Relaxed structures from a DFT study of Fe on Ga's site at the threading edge (a-type) dislocation in GaN (P63mc)

They can include metastable forms and reference structures, such as a clean host or a free molecule. Learned potentials proposed many of the starting structures, and made any amorphous part.

The defect in the dipole's cell (FeGa339N340, charge +1, net moment 4 μB), relaxed in r2SCAN:
680
Lattice="27.1054 0 -0.0001 1.511 27.6512 -0.0001 0 0 10.3674" pbc="T T T"
Ga 16.186 1.617 -0.001
Ga 19.52 1.558 -0.001
Ga 22.861 1.606 -0.001
Ga 12.817 1.771 -0.001
Ga 26.249 1.754 -0.001
Ga 7.866 4.754 0
Ga 17.972 9.802 0.001
Ga 21.074 9.765 0.001
Ga 24.168 9.844 0.001
Ga 14.908 9.944 0
Ga 27.197 10.043 -0.001
Ga 11.894 10.134 -0.001
Ga 19.518 12.531 0.003
Ga 22.582 12.553 0.002
Ga 16.495 12.69 0.001
Ga 25.59 12.761 0
Ga 13.5 12.899 0
Ga 21.038 15.239 -0.001
Ga 18.053 15.413 0.001
Ga 24.019 15.457 0
Ga 15.08 15.666 0.001
Ga 26.979 15.769 0.001
Ga 12.081 15.867 0.002
Ga 2.894 15.976 0.001
Ga 9.047 16.018 0.001
Ga 5.968 16.059 0
Ga 16.737 18.419 0.006
Ga 25.323 18.48 0.005
Ga 13.706 18.61 0.004
Ga 1.266 18.687 0.003
Ga 4.375 18.798 0.002
Ga 7.507 18.818 0.001
Ga 10.626 18.75 0.003
Ga 18.88 21.116 0.005
Ga 2.648 21.491 0
Ga 9.119 21.543 0
Ga 12.345 21.45 0.001
Ga 5.89 21.559 0
Ga 21.029 23.715 0.006
Ga 17.531 23.901 0.009
Ga 24.541 23.918 0.005
Ga 14.146 24.08 0.002
Ga 27.945 24.103 0.001
Ga 4.195 24.243 0
Ga 10.809 24.228 0
Ga 7.506 24.284 -0.001
Ga 19.344 26.502 0.002
Ga 22.719 26.503 0.001
Ga 15.94 26.665 0.003
Ga 26.139 26.667 0.003
Ga 2.442 26.842 0.001
Ga 12.553 26.84 0.001
N 5.211 7.798 1.949
N 6.78 7.81 1.95
N 17.976 9.811 1.946
N 21.078 9.772 1.945
N 24.172 9.853 1.944
N 14.906 9.957 1.947
N 27.21 10.056 1.942
N 11.878 10.15 1.944
N 3.034 10.38 1.922
N 8.943 10.423 1.922
N 5.987 10.654 1.898
N 19.525 12.547 1.938
N 22.576 12.568 1.937
N 16.505 12.706 1.942
N 25.579 12.778 1.939
N 13.511 12.922 1.945
N 1.433 13.073 1.936
N 10.534 13.142 1.937
N 4.436 13.299 1.928
N 7.526 13.32 1.928
N 21.039 15.256 1.921
N 18.056 15.423 1.935
N 24.012 15.473 1.933
N 15.092 15.691 1.946
N 26.964 15.79 1.942
N 12.093 15.887 1.944
N 2.88 15.996 1.939
N 9.059 16.037 1.94
N 5.968 16.074 1.939
N 19.621 18.079 1.902
N 22.45 18.105 1.912
N 16.721 18.441 1.946
N 25.337 18.502 1.943
N 13.7 18.626 1.947
N 1.269 18.7 1.944
N 4.376 18.804 1.945
N 7.51 18.824 1.946
N 10.63 18.761 1.946
N 18.717 21.164 1.933
N 19.521 1.533 1.964
N 16.191 1.59 1.965
N 22.858 1.574 1.965
N 12.817 1.746 1.964
N 26.248 1.722 1.964
N 2.559 1.907 1.966
N 9.422 1.924 1.967
N 5.994 2.085 1.973
N 17.88 4.278 1.959
N 21.165 4.263 1.959
N 24.474 4.333 1.959
N 14.584 4.372 1.96
N 0.731 4.492 1.962
N 11.241 4.536 1.963
N 4.168 4.706 1.97
N 7.817 4.727 1.972
N 19.523 7.006 1.953
N 22.735 7.027 1.953
N 16.321 7.074 1.953
N 25.957 7.142 1.953
N 13.119 7.215 1.954
N 2.093 7.361 1.95
N 9.891 7.416 1.952
N 23.314 21.145 1.952
N 15.532 21.3 1.953
N 26.532 21.34 1.951
N 12.333 21.447 1.955
N 2.659 21.482 1.953
N 9.118 21.537 1.954
N 5.893 21.55 1.953
N 21.031 23.653 1.987
N 17.528 23.883 1.975
N 24.536 23.882 1.972
N 14.146 24.059 1.964
N 27.944 24.075 1.963
N 4.193 24.22 1.961
N 10.813 24.208 1.962
N 7.507 24.266 1.961
N 19.351 26.466 1.973
N 22.714 26.464 1.972
N 15.943 26.636 1.967
N 26.134 26.629 1.967
N 2.438 26.809 1.964
N 12.557 26.812 1.965
N 5.829 26.964 1.966
N 9.18 26.965 1.966
Ga 17.848 0.682 2.592
Ga 21.194 0.68 2.592
Ga 14.47 0.83 2.593
Ga 24.584 0.823 2.592
Ga 0.888 0.999 2.593
Ga 11.084 1.004 2.593
Ga 4.308 1.169 2.59
Ga 7.68 1.172 2.59
Ga 16.214 3.441 2.591
Ga 19.52 3.384 2.591
Ga 22.832 3.424 2.591
Ga 12.878 3.59 2.591
Ga 26.187 3.563 2.591
Ga 2.484 3.749 2.595
Ga 9.497 3.77 2.595
Ga 5.995 3.966 2.596
Ga 17.906 6.122 2.592
Ga 21.135 6.105 2.591
Ga 14.682 6.217 2.591
Ga 24.376 6.174 2.591
Ga 0.531 6.33 2.589
Ga 11.447 6.379 2.589
Ga 3.82 6.531 2.59
Ga 8.173 6.555 2.591
Ga 19.518 8.842 2.594
Ga 16.398 8.913 2.595
Ga 22.652 8.862 2.594
Ga 25.761 8.976 2.595
Ga 13.321 9.059 2.594
Ga 1.702 9.187 2.595
Ga 10.29 9.249 2.594
Ga 4.611 9.555 2.587
Ga 7.378 9.573 2.587
Ga 17.975 11.638 2.595
Ga 21.058 11.594 2.595
Ga 24.137 11.679 2.594
Ga 14.942 11.799 2.594
Ga 27.154 11.896 2.591
Ga 11.945 12.001 2.591
Ga 3.007 12.2 2.59
Ga 8.973 12.244 2.59
Ga 5.988 12.41 2.589
Ga 19.507 14.35 2.596
Ga 22.582 14.371 2.595
Ga 16.497 14.534 2.593
Ga 25.583 14.604 2.591
Ga 13.525 14.769 2.592
Ga 1.436 14.902 2.591
Ga 10.531 14.973 2.591
Ga 4.445 15.102 2.592
Ga 7.507 15.123 2.592
Ga 21.038 17.018 2.595
Ga 18.061 17.227 2.59
Ga 24.015 17.276 2.592
Ga 15.139 17.535 2.594
Ga 26.929 17.623 2.594
Ga 12.121 17.723 2.592
Ga 2.855 17.817 2.592
Ga 5.95 17.894 2.591
Ga 9.054 17.86 2.592
Ga 22.146 19.833 2.587
Ga 17.014 20.269 2.587
Ga 25.042 20.314 2.587
Ga 13.876 20.456 2.588
Ga 28.201 20.521 2.588
Ga 4.299 20.63 2.589
Ga 10.699 20.59 2.589
Ga 7.504 20.652 2.589
Ga 19.184 22.943 2.604
Ga 22.877 22.955 2.605
Ga 15.772 23.129 2.591
Ga 26.308 23.161 2.592
Ga 2.557 23.312 2.589
Ga 12.437 23.281 2.59
Ga 5.863 23.384 2.589
Ga 9.145 23.372 2.59
Ga 21.031 25.566 2.594
Ga 17.6 25.727 2.593
Ga 24.467 25.73 2.592
Ga 14.207 25.898 2.592
Ga 27.883 25.911 2.592
Ga 4.166 26.061 2.591
Ga 7.506 26.11 2.59
Ga 10.837 26.052 2.591
Fe 19.707 19.776 2.698
N 17.911 6.127 4.545
N 21.128 6.113 4.544
N 14.708 6.218 4.543
N 24.35 6.18 4.543
N 0.449 6.322 4.539
N 11.532 6.366 4.54
N 3.562 6.49 4.519
N 8.437 6.511 4.52
N 19.515 8.841 4.538
N 16.401 8.906 4.538
N 22.645 8.86 4.537
N 13.34 9.044 4.536
N 25.744 8.967 4.534
N 1.663 9.167 4.529
N 10.333 9.226 4.531
N 4.539 9.541 4.499
N 7.454 9.558 4.5
N 17.967 11.629 4.534
N 21.057 11.59 4.533
N 24.142 11.67 4.532
N 14.938 11.784 4.535
N 27.159 11.882 4.531
N 11.943 11.982 4.535
N 3.003 12.195 4.521
N 8.979 12.239 4.522
N 5.989 12.374 4.509
N 19.5 14.344 4.526
N 22.59 14.365 4.525
N 16.494 14.527 4.532
N 25.59 14.597 4.529
N 13.52 14.751 4.536
N 1.442 14.892 4.53
N 10.525 14.963 4.532
N 4.451 15.086 4.526
N 7.5 15.108 4.527
N 21.04 17.008 4.507
N 18.09 17.243 4.518
N 23.99 17.286 4.517
N 15.158 17.523 4.539
N 26.913 17.615 4.536
N 12.127 17.713 4.539
N 2.85 17.81 4.536
N 5.947 17.889 4.536
N 9.051 17.852 4.537
N 21.817 19.87 4.524
N 17.151 20.258 4.547
N 24.918 20.307 4.541
N 13.917 20.454 4.548
N 28.165 20.523 4.546
N 4.287 20.636 4.545
N 10.709 20.592 4.546
N 7.502 20.657 4.545
N 17.846 0.702 4.56
N 21.195 0.701 4.559
N 14.471 0.853 4.557
N 24.584 0.851 4.556
N 0.886 1.027 4.557
N 11.085 1.028 4.558
N 4.312 1.202 4.561
N 7.675 1.203 4.561
N 19.519 3.398 4.552
N 22.829 3.443 4.552
N 16.216 3.456 4.552
N 12.887 3.604 4.552
N 26.178 3.583 4.552
N 2.47 3.764 4.559
N 9.511 3.78 4.56
N 5.995 4.025 4.572
N 20.254 19.863 4.582
N 19.214 22.948 4.575
N 22.851 22.96 4.573
N 15.79 23.132 4.561
N 26.289 23.171 4.559
N 2.549 23.33 4.553
N 12.444 23.294 4.554
N 5.86 23.4 4.551
N 9.146 23.386 4.551
N 21.031 25.584 4.57
N 17.605 25.746 4.561
N 24.464 25.756 4.559
N 14.21 25.919 4.557
N 27.879 25.938 4.556
N 4.168 26.089 4.556
N 7.505 26.132 4.555
N 10.835 26.076 4.557
Ga 4.885 7.715 5.083
Ga 7.111 7.732 5.085
Ga 16.186 1.618 5.183
Ga 19.52 1.559 5.183
Ga 22.861 1.606 5.183
Ga 12.817 1.772 5.183
Ga 26.249 1.754 5.183
Ga 2.556 1.934 5.182
Ga 9.425 1.947 5.182
Ga 5.995 2.121 5.179
Ga 17.88 4.294 5.181
Ga 21.163 4.281 5.181
Ga 14.589 4.387 5.179
Ga 24.467 4.353 5.179
Ga 0.712 4.508 5.176
Ga 11.26 4.547 5.176
Ga 4.122 4.734 5.183
Ga 7.866 4.754 5.183
Ga 19.521 7.011 5.182
Ga 22.721 7.032 5.181
Ga 16.331 7.075 5.18
Ga 25.913 7.143 5.178
Ga 13.164 7.212 5.178
Ga 1.947 7.351 5.177
Ga 10.041 7.403 5.178
Ga 17.972 9.802 5.185
Ga 21.074 9.766 5.185
Ga 24.168 9.845 5.185
Ga 14.908 9.944 5.184
Ga 27.197 10.043 5.183
Ga 11.894 10.134 5.183
Ga 3.013 10.377 5.177
Ga 8.968 10.419 5.177
Ga 5.99 10.577 5.165
Ga 19.518 12.532 5.189
Ga 22.582 12.554 5.189
Ga 16.494 12.689 5.185
Ga 25.591 12.761 5.184
Ga 13.5 12.899 5.183
Ga 1.445 13.059 5.181
Ga 10.526 13.128 5.182
Ga 4.452 13.268 5.18
Ga 7.514 13.29 5.181
Ga 21.039 15.237 5.194
Ga 18.051 15.411 5.189
Ga 24.022 15.455 5.188
Ga 15.079 15.666 5.186
Ga 26.981 15.768 5.185
Ga 12.081 15.867 5.185
Ga 2.895 15.976 5.185
Ga 9.047 16.018 5.184
Ga 5.969 16.059 5.183
Ga 19.644 18.066 5.215
Ga 22.424 18.087 5.203
Ga 16.736 18.419 5.193
Ga 25.327 18.479 5.194
Ga 13.705 18.609 5.189
Ga 1.268 18.686 5.188
Ga 4.375 18.798 5.185
Ga 7.507 18.818 5.185
Ga 10.626 18.75 5.186
Ga 18.833 21.145 5.209
Ga 23.233 21.157 5.198
Ga 15.576 21.295 5.188
Ga 26.497 21.338 5.185
Ga 2.65 21.49 5.183
Ga 9.119 21.543 5.183
Ga 12.343 21.45 5.184
Ga 5.89 21.558 5.183
Ga 21.03 23.716 5.204
Ga 17.523 23.911 5.195
Ga 24.546 23.926 5.195
Ga 14.143 24.082 5.187
Ga 27.947 24.104 5.186
Ga 4.196 24.243 5.184
Ga 10.809 24.228 5.184
Ga 7.506 24.284 5.183
Ga 19.344 26.503 5.187
Ga 22.719 26.503 5.186
Ga 15.938 26.668 5.187
Ga 26.14 26.669 5.186
Ga 2.442 26.842 5.184
Ga 12.552 26.84 5.185
Ga 5.834 26.993 5.182
Ga 9.175 26.992 5.182
N 19.521 1.533 7.148
N 16.191 1.59 7.149
N 22.858 1.575 7.149
N 12.817 1.747 7.148
N 26.25 1.724 7.147
N 2.559 1.908 7.15
N 17.88 4.279 7.143
N 21.165 4.264 7.142
N 24.474 4.334 7.143
N 14.584 4.373 7.144
N 0.731 4.493 7.146
N 11.241 4.536 7.147
N 19.524 7.008 7.137
N 22.734 7.028 7.136
N 16.321 7.074 7.137
N 25.956 7.143 7.137
N 13.119 7.215 7.138
N 2.093 7.361 7.134
N 9.891 7.416 7.135
N 5.211 7.798 7.133
N 6.78 7.809 7.134
N 17.976 9.814 7.13
N 21.078 9.775 7.129
N 24.171 9.856 7.128
N 14.906 9.957 7.13
N 11.878 10.15 7.128
N 27.211 10.055 7.125
N 3.034 10.379 7.106
N 8.943 10.423 7.106
N 5.987 10.654 7.082
N 19.526 12.556 7.122
N 22.574 12.577 7.122
N 16.504 12.706 7.126
N 25.581 12.776 7.123
N 13.51 12.921 7.128
N 1.434 13.071 7.12
N 10.534 13.141 7.121
N 4.437 13.298 7.112
N 7.526 13.319 7.112
N 21.037 15.286 7.11
N 18.049 15.428 7.12
N 24.02 15.472 7.119
N 15.087 15.689 7.13
N 26.969 15.787 7.126
N 12.09 15.885 7.127
N 2.883 15.994 7.123
N 9.059 16.036 7.124
N 5.968 16.073 7.123
N 19.574 18.104 7.112
N 22.484 18.127 7.102
N 16.7 18.445 7.13
N 25.357 18.502 7.129
N 13.69 18.626 7.131
N 1.279 18.699 7.128
N 4.379 18.804 7.129
N 7.51 18.824 7.129
N 10.626 18.761 7.13
N 18.596 21.158 7.128
N 23.456 21.176 7.12
N 15.501 21.302 7.138
N 26.569 21.342 7.136
N 12.322 21.449 7.137
N 2.671 21.484 7.136
N 9.116 21.538 7.137
N 5.896 21.551 7.137
N 14.141 24.063 7.148
N 27.95 24.08 7.146
N 4.195 24.222 7.144
N 10.811 24.21 7.145
N 7.507 24.267 7.144
N 2.44 26.811 7.148
N 12.555 26.814 7.149
N 5.83 26.965 7.15
N 9.18 26.966 7.15
N 9.421 1.925 7.151
N 5.994 2.086 7.157
N 4.168 4.707 7.154
N 7.817 4.727 7.155
N 21.031 23.645 7.175
N 17.518 23.889 7.158
N 24.55 23.901 7.157
N 19.351 26.465 7.157
N 22.714 26.464 7.156
N 15.942 26.638 7.151
N 26.137 26.635 7.15
Ga 19.912 19.931 7.686
Ga 22.143 19.95 7.687
Ga 17.849 0.681 7.776
Ga 21.193 0.68 7.776
Ga 14.47 0.831 7.777
Ga 24.586 0.826 7.776
Ga 0.889 1 7.777
Ga 11.083 1.005 7.777
Ga 4.308 1.17 7.774
Ga 7.68 1.172 7.774
Ga 16.214 3.441 7.775
Ga 19.519 3.384 7.775
Ga 22.832 3.424 7.775
Ga 12.878 3.59 7.775
Ga 26.187 3.564 7.775
Ga 2.484 3.75 7.779
Ga 9.497 3.77 7.779
Ga 5.995 3.966 7.779
Ga 17.906 6.123 7.775
Ga 21.135 6.106 7.775
Ga 14.682 6.218 7.774
Ga 24.376 6.175 7.774
Ga 0.531 6.331 7.773
Ga 11.447 6.379 7.773
Ga 3.82 6.532 7.774
Ga 8.173 6.555 7.775
Ga 19.518 8.844 7.778
Ga 16.399 8.915 7.778
Ga 22.651 8.864 7.778
Ga 25.76 8.977 7.778
Ga 13.321 9.059 7.778
Ga 1.702 9.186 7.778
Ga 10.29 9.249 7.778
Ga 4.611 9.555 7.771
Ga 7.378 9.573 7.77
Ga 17.976 11.642 7.779
Ga 21.058 11.599 7.778
Ga 24.135 11.683 7.778
Ga 14.942 11.798 7.777
Ga 27.154 11.894 7.775
Ga 11.945 12 7.775
Ga 3.008 12.199 7.773
Ga 8.973 12.244 7.773
Ga 5.988 12.409 7.773
Ga 19.509 14.366 7.778
Ga 22.578 14.386 7.777
Ga 16.495 14.534 7.777
Ga 25.585 14.602 7.775
Ga 13.523 14.767 7.776
Ga 1.439 14.9 7.775
Ga 10.529 14.972 7.775
Ga 4.446 15.101 7.776
Ga 7.507 15.123 7.776
Ga 21.037 17.075 7.766
Ga 18.05 17.239 7.779
Ga 24.018 17.283 7.775
Ga 15.13 17.534 7.778
Ga 26.937 17.62 7.777
Ga 12.116 17.721 7.776
Ga 2.86 17.815 7.776
Ga 5.952 17.893 7.775
Ga 9.053 17.859 7.775
Ga 16.985 20.266 7.784
Ga 25.077 20.316 7.781
Ga 13.862 20.457 7.773
Ga 28.218 20.521 7.773
Ga 4.305 20.631 7.773
Ga 10.694 20.591 7.773
Ga 7.504 20.652 7.773
Ga 19.162 22.928 7.785
Ga 22.9 22.943 7.781
Ga 15.764 23.126 7.773
Ga 26.315 23.162 7.772
Ga 2.56 23.313 7.773
Ga 12.434 23.281 7.773
Ga 5.864 23.385 7.773
Ga 9.145 23.373 7.773
Ga 21.031 25.559 7.777
Ga 17.599 25.727 7.779
Ga 24.471 25.738 7.778
Ga 14.205 25.9 7.777
Ga 27.885 25.914 7.776
Ga 4.167 26.062 7.774
Ga 7.506 26.111 7.774
Ga 10.837 26.053 7.775
N 17.846 0.701 9.743
N 21.195 0.701 9.743
N 14.471 0.851 9.741
N 24.583 0.85 9.74
N 0.886 1.027 9.741
N 11.085 1.027 9.741
N 4.312 1.202 9.745
N 7.675 1.202 9.745
N 19.519 3.398 9.736
N 22.829 3.442 9.735
N 16.216 3.456 9.736
N 12.887 3.603 9.736
N 26.178 3.583 9.736
N 2.47 3.764 9.743
N 9.511 3.78 9.744
N 17.911 6.127 9.728
N 21.128 6.113 9.728
N 14.708 6.217 9.727
N 24.35 6.18 9.727
N 0.449 6.322 9.723
N 11.532 6.365 9.724
N 3.562 6.49 9.703
N 8.437 6.511 9.704
N 19.515 8.84 9.722
N 16.401 8.905 9.721
N 22.645 8.86 9.721
N 13.34 9.043 9.72
N 25.744 8.967 9.718
N 1.663 9.167 9.713
N 10.333 9.226 9.715
N 4.539 9.541 9.683
N 7.454 9.558 9.683
N 17.966 11.628 9.717
N 21.057 11.589 9.717
N 24.143 11.669 9.715
N 14.937 11.784 9.719
N 27.159 11.882 9.716
N 11.943 11.982 9.719
N 3.003 12.195 9.705
N 8.979 12.239 9.706
N 5.989 12.375 9.693
N 19.499 14.341 9.708
N 22.59 14.363 9.708
N 16.494 14.526 9.716
N 25.59 14.596 9.714
N 13.52 14.751 9.721
N 1.441 14.893 9.714
N 10.525 14.963 9.716
N 4.451 15.086 9.71
N 7.5 15.108 9.711
N 21.039 17.002 9.681
N 18.085 17.241 9.708
N 23.987 17.286 9.706
N 15.156 17.522 9.724
N 26.912 17.615 9.721
N 12.126 17.713 9.724
N 2.85 17.81 9.72
N 5.947 17.889 9.72
N 9.051 17.852 9.721
N 20.246 19.849 9.729
N 21.807 19.861 9.74
N 17.154 20.254 9.743
N 24.911 20.31 9.743
N 13.918 20.455 9.735
N 28.164 20.524 9.733
N 4.287 20.636 9.73
N 10.709 20.592 9.731
N 7.502 20.657 9.729
N 15.791 23.131 9.743
N 26.289 23.172 9.741
N 2.549 23.33 9.737
N 12.444 23.294 9.738
N 5.86 23.4 9.735
N 9.146 23.386 9.735
N 17.607 25.741 9.747
N 24.463 25.754 9.746
N 14.21 25.919 9.742
N 27.879 25.938 9.741
N 4.168 26.089 9.74
N 7.505 26.132 9.739
N 10.835 26.076 9.741
N 5.995 4.025 9.756
N 19.217 22.942 9.754
N 22.851 22.957 9.754
N 21.032 25.585 9.753
Ga 4.884 7.715 10.267
Ga 7.111 7.732 10.268
Ga 5.99 10.577 10.348
Ga 19.649 18.089 10.35
Ga 2.556 1.934 10.366
Ga 9.425 1.947 10.366
Ga 5.995 2.12 10.363
Ga 17.88 4.294 10.365
Ga 21.163 4.281 10.365
Ga 14.589 4.387 10.363
Ga 24.467 4.353 10.363
Ga 0.712 4.508 10.36
Ga 11.26 4.547 10.36
Ga 4.122 4.734 10.366
Ga 19.521 7.01 10.365
Ga 22.721 7.032 10.364
Ga 16.331 7.074 10.364
Ga 25.913 7.143 10.362
Ga 13.164 7.212 10.361
Ga 1.947 7.351 10.361
Ga 10.041 7.403 10.362
Ga 3.013 10.377 10.361
Ga 8.968 10.419 10.361
Ga 1.445 13.059 10.365
Ga 10.526 13.128 10.366
Ga 4.452 13.268 10.364
Ga 7.514 13.29 10.364
Ga 22.413 18.103 10.352
Ga 23.182 21.137 10.365
Ga 15.587 21.293 10.365
Ga 26.489 21.339 10.365
Ga 5.834 26.992 10.366
Ga 9.175 26.992 10.366
